Relaxed structures from a DFT study of these cases:
- rutile TiO2 with 2 Zn for Ti and 2 O vacancies in 8 formula units; lowest arrangement found, stress-free
- anatase TiO2 with 2 Zn for Ti and 2 O vacancies in 8 formula units; lowest arrangement found, stress-free
- α-PbO2-type TiO2 with 2 Zn for Ti and 2 O vacancies in 8 formula units; lowest arrangement found, stress-free
- brookite TiO2 with 2 Zn for Ti and 2 O vacancies in 8 formula units; lowest arrangement found, stress-free

They can include metastable forms, forms that only their symmetry keeps from distorting, and reference structures, such as a clean host or a free molecule. Many lattices were held, and may come from another functional. Learned potentials proposed many of the starting structures, and made any amorphous part.

A crystal, started in the rutile structure (14 O, 6 Ti and 2 Zn atoms), loosely relaxed in PBEsol with the lattice free:
22
Lattice="4.7223 4.6159 -0.0193 4.6053 -4.4992 0.022 -4.6655 -0.0316 -6.0122" pbc="T T T"
Zn 4.513 0.008 -5.883
Ti 2.161 2.149 -4.794
O -1.027 0.813 -4.743
O 0.831 -0.996 -4.624
Ti 2.299 -2.195 -4.51
O 1.007 3.592 -4.461
O 3.703 1.029 -4.353
Zn 0.208 0.271 -3.301
Ti 4.686 0.093 -3.053
O 1.635 1.537 -3.058
O 1.367 -3.202 -2.972
O 3.206 -1.496 -2.988
O -0.805 0.442 -1.697
Ti 2.607 -2.732 -1.639
O 5.53 -0.901 -1.553
O 3.74 0.887 -1.548
Ti 2.167 2.114 -1.336
O 3.154 -1.547 -0.176
O 6.089 1.322 -0.176
Ti 4.469 -0.142 -0.085
O 1.358 1.263 -0.049
O 3.169 3.091 -0.032

A crystal, started in the rutile structure (14 O, 6 Ti and 2 Zn atoms), relaxed in PBEsol with the lattice free:
22
Lattice="4.6282 4.6822 -0.0677 4.5657 -4.6199 -0.0251 -4.5365 -0.0035 -5.97" pbc="T T T"
Ti 4.72 0.107 -5.899
Zn 1.931 -1.917 -4.607
O 0.453 -0.613 -4.592
O 3.772 0.942 -4.555
O 1.022 3.741 -4.543
Ti 2.268 2.229 -4.291
O 3.196 -1.428 -3.12
O 1.379 1.342 -3.068
O 1.331 -3.317 -3.019
Ti 4.548 -0.135 -2.954
O 3.25 3.19 -2.998
Ti 0.069 -0.201 -2.804
Ti 2.286 -2.502 -1.825
O 5.549 -0.995 -1.684
O 3.751 -3.731 -1.583
O 3.697 0.888 -1.581
O 1.035 -0.938 -1.504
Ti 2.423 2.306 -1.343
Zn 5.031 0.326 -0.246
O 6.369 1.749 -0.116
O 3.281 3.318 -0.121
O 1.407 1.388 -0.03

A crystal, started in the rutile structure (14 O, 6 Ti and 2 Zn atoms), relaxed in r2SCAN+rVV10 with the lattice free:
22
Lattice="4.605 4.6645 -0.0674 4.5473 -4.6068 -0.025 -4.5166 -0.0015 -5.9968" pbc="T T T"
Ti 4.703 0.104 -5.934
Zn 1.933 -1.925 -4.627
O 0.435 -0.631 -4.611
O 3.762 0.943 -4.575
O 1.027 3.735 -4.56
Ti 2.265 2.223 -4.326
O 3.188 -1.429 -3.14
O 1.366 1.343 -3.099
O 1.34 -3.305 -3.027
Ti 4.537 -0.139 -2.972
O 3.229 3.187 -2.998
Ti 0.066 -0.192 -2.825
Ti 2.282 -2.489 -1.822
O 5.511 -0.994 -1.671
O 3.741 -3.712 -1.576
O 3.673 0.88 -1.598
O 1.034 -0.928 -1.518
Ti 2.408 2.303 -1.359
Zn 4.97 0.321 -0.232
O 6.325 1.734 -0.114
O 3.268 3.295 -0.116
O 1.413 1.374 -0.027

A crystal, started in the rutile structure (14 O, 6 Ti and 2 Zn atoms), relaxed in LDA with the lattice free:
22
Lattice="4.5814 4.6348 -0.0683 4.518 -4.5716 -0.0239 -4.4898 -0.0028 -5.9222" pbc="T T T"
Ti 4.669 0.1 -5.864
Zn 1.914 -1.901 -4.57
O 0.456 -0.605 -4.561
O 3.732 0.937 -4.515
O 1.017 3.701 -4.505
Ti 2.248 2.205 -4.26
O 3.158 -1.411 -3.104
O 1.31 -3.278 -3.003
O 1.367 1.328 -3.029
O 3.222 3.161 -2.971
Ti 4.502 -0.125 -2.942
Ti 0.073 -0.196 -2.787
Ti 2.261 -2.471 -1.808
O 5.495 -0.982 -1.67
O 3.714 -3.688 -1.564
O 3.658 0.88 -1.567
O 1.028 -0.925 -1.478
Ti 2.39 2.28 -1.334
Zn 4.973 0.317 -0.251
O 6.296 1.723 -0.116
O 3.247 3.291 -0.113
O 1.392 1.375 -0.023

A crystal, started in the columbite structure (Ti3ZnO7), loosely relaxed in PBEsol with the lattice free:
{"group": "P-1", "cell": {"a": 5.017, "b": 6.762, "c": 7.232, "alpha": 84.79, "beta": 88.82, "gamma": 76.39}, "sites": [["O", "2i", 0.0067, 0.7699, 0.0412], ["O", "2i", 0.0973, 0.9344, 0.7009], ["O", "2i", 0.1877, 0.6602, 0.3667], ["O", "2i", 0.2917, 0.4492, 0.725], ["O", "2i", 0.3034, 0.2083, 0.4364], ["O", "2i", 0.4027, 0.3628, 0.0984], ["O", "2i", 0.4561, 0.9155, 0.1753], ["Ti", "2i", 0.1767, 0.2171, 0.6828], ["Ti", "2i", 0.1974, 0.1487, 0.1908], ["Ti", "2i", 0.362, 0.6495, 0.1271], ["Zn", "2i", 0.3512, 0.7055, 0.599]]}

A crystal, started in the columbite structure (14 O, 6 Ti and 2 Zn atoms), relaxed in PBEsol with the lattice free:
22
Lattice="-0.0698 -0.4756 4.9589 5.2814 5.7428 -0.5904 -4.2975 4.9225 -0.4649" pbc="T T T"
O 1.676 6.019 0.046
O -1.06 1.935 0.436
O -0.639 5.135 0.435
Ti 2.782 4.581 0.785
Ti -0.037 0.53 1.013
O -0.472 8.077 1.201
Zn -1.482 3.609 1.281
O -3.38 3.88 1.41
Ti 0.476 6.335 1.429
O 3.958 5.764 1.874
O 1.195 1.573 2.035
O 1.436 4.784 2.229
Ti 0.809 9.164 2.244
O 1.6 7.537 2.546
O -0.685 5.927 3.031
Zn 3.417 7.256 3.048
O -0.845 3.16 3.102
Ti -2.46 6.307 3.183
Ti 0.302 4.358 3.777
O -3.379 4.849 3.873
O 4.069 4.429 4.419
O 1.604 3.001 4.541

A crystal, started in the columbite structure (14 O, 6 Ti and 2 Zn atoms), loosely relaxed in r2SCAN+rVV10 with the lattice free:
22
Lattice="-0.058 -0.4699 4.9602 5.2619 5.7182 -0.5741 -4.3097 4.9254 -0.4695" pbc="T T T"
O 1.667 6.018 0.05
O -1.053 1.929 0.44
O -0.657 5.132 0.44
Ti 2.769 4.558 0.794
Ti -0.021 0.537 1.02
O -0.496 8.063 1.208
Zn -1.488 3.595 1.287
O -3.385 3.883 1.398
Ti 0.465 6.327 1.426
O 3.95 5.745 1.889
O 1.208 1.59 2.029
O 1.422 4.769 2.231
Ti 0.788 9.151 2.261
O 1.578 7.526 2.562
O -0.691 5.926 3.041
O -0.859 3.154 3.112
Zn 3.382 7.211 3.086
Ti -2.463 6.318 3.175
Ti 0.286 4.349 3.782
O -3.372 4.855 3.867
O 4.06 4.417 4.428
O 1.595 2.996 4.552

A crystal, started in the columbite structure (14 O, 6 Ti and 2 Zn atoms), loosely relaxed in LDA with the lattice free:
22
Lattice="-0.0678 -0.4645 4.9081 5.2262 5.6815 -0.5761 -4.2615 4.878 -0.4546" pbc="T T T"
O 1.655 5.962 0.041
O -1.057 1.915 0.43
O -0.644 5.08 0.441
Ti 2.741 4.536 0.795
Ti -0.029 0.525 1.008
O -0.482 7.996 1.202
Zn -1.475 3.567 1.27
O -3.347 3.853 1.4
Ti 0.458 6.289 1.415
O 3.917 5.708 1.871
O 1.193 1.576 2.005
O 1.422 4.735 2.211
Ti 0.789 9.082 2.249
O 1.581 7.457 2.528
O -0.674 5.879 3.011
Zn 3.377 7.186 3.025
O -0.845 3.126 3.068
Ti -2.436 6.257 3.158
Ti 0.297 4.319 3.746
O -3.344 4.803 3.835
O 4.029 4.386 4.379
O 1.581 2.976 4.506

A crystal, started in the brookite structure (Ti3ZnO7), loosely relaxed in PBEsol with the lattice free:
{"group": "P2_1", "cell": {"a": 5.159, "b": 5.348, "c": 9.986, "beta": 101.76}, "sites": [["O", "2a", 0.0499, 0.158, 0.4852], ["O", "2a", 0.0669, 0.3114, 0.2541], ["O", "2a", 0.174, 0.8436, 0.2641], ["O", "2a", 0.2282, 0.4951, 0.9846], ["O", "2a", 0.325, 0.1696, 0.764], ["O", "2a", 0.4072, 0.6702, 0.7326], ["O", "2a", 0.4658, 0.9057, 0.532], ["Ti", "2a", 0.1668, 0.4763, 0.8114], ["Ti", "2a", 0.1689, 0.9422, 0.6303], ["Ti", "2a", 0.337, 0.1048, 0.3793], ["Zn", "2a", 0.298, 0.5558, 0.1724]]}

A crystal, started in the brookite structure (Ti3ZnO7), relaxed in PBEsol with the lattice free:
{"group": "P2_1", "cell": {"a": 5.229, "b": 5.552, "c": 9.733, "beta": 98.28}, "sites": [["O", "2a", 0.0578, 0.1556, 0.9913], ["O", "2a", 0.1402, 0.3719, 0.781], ["O", "2a", 0.1823, 0.8955, 0.7411], ["O", "2a", 0.2453, 0.4825, 0.4882], ["O", "2a", 0.3093, 0.1324, 0.2666], ["O", "2a", 0.353, 0.6443, 0.2195], ["O", "2a", 0.4415, 0.8784, 0.0145], ["Ti", "2a", 0.1428, 0.9171, 0.1236], ["Ti", "2a", 0.1716, 0.4255, 0.3148], ["Ti", "2a", 0.3528, 0.1226, 0.8805], ["Zn", "2a", 0.3195, 0.5935, 0.6709]]}

A crystal, started in the brookite structure (Ti3ZnO7), loosely relaxed in r2SCAN+rVV10 with the lattice free:
{"group": "P2_1", "cell": {"a": 5.225, "b": 5.552, "c": 9.733, "beta": 98.07}, "sites": [["O", "2a", 0.0572, 0.1559, 0.9913], ["O", "2a", 0.1407, 0.3709, 0.7807], ["O", "2a", 0.1829, 0.8955, 0.7411], ["O", "2a", 0.2449, 0.4789, 0.4895], ["O", "2a", 0.3077, 0.1339, 0.266], ["O", "2a", 0.3524, 0.6458, 0.2203], ["O", "2a", 0.4421, 0.8786, 0.0143], ["Ti", "2a", 0.1416, 0.9181, 0.1237], ["Ti", "2a", 0.1708, 0.4264, 0.3159], ["Ti", "2a", 0.3538, 0.1218, 0.8802], ["Zn", "2a", 0.3216, 0.5934, 0.6714]]}

A crystal, started in the brookite structure (Ti3ZnO7), loosely relaxed in LDA with the lattice free:
{"group": "P2_1", "cell": {"a": 5.182, "b": 5.494, "c": 9.657, "beta": 98.37}, "sites": [["O", "2a", 0.057, 0.1565, 0.9909], ["O", "2a", 0.1393, 0.3715, 0.7796], ["O", "2a", 0.1834, 0.8935, 0.7417], ["O", "2a", 0.2453, 0.4827, 0.4892], ["O", "2a", 0.3107, 0.133, 0.2665], ["O", "2a", 0.3537, 0.6448, 0.2201], ["O", "2a", 0.4422, 0.8785, 0.015], ["Ti", "2a", 0.1431, 0.9166, 0.1237], ["Ti", "2a", 0.1711, 0.4258, 0.3151], ["Ti", "2a", 0.3525, 0.123, 0.8802], ["Zn", "2a", 0.3195, 0.5934, 0.6712]]}
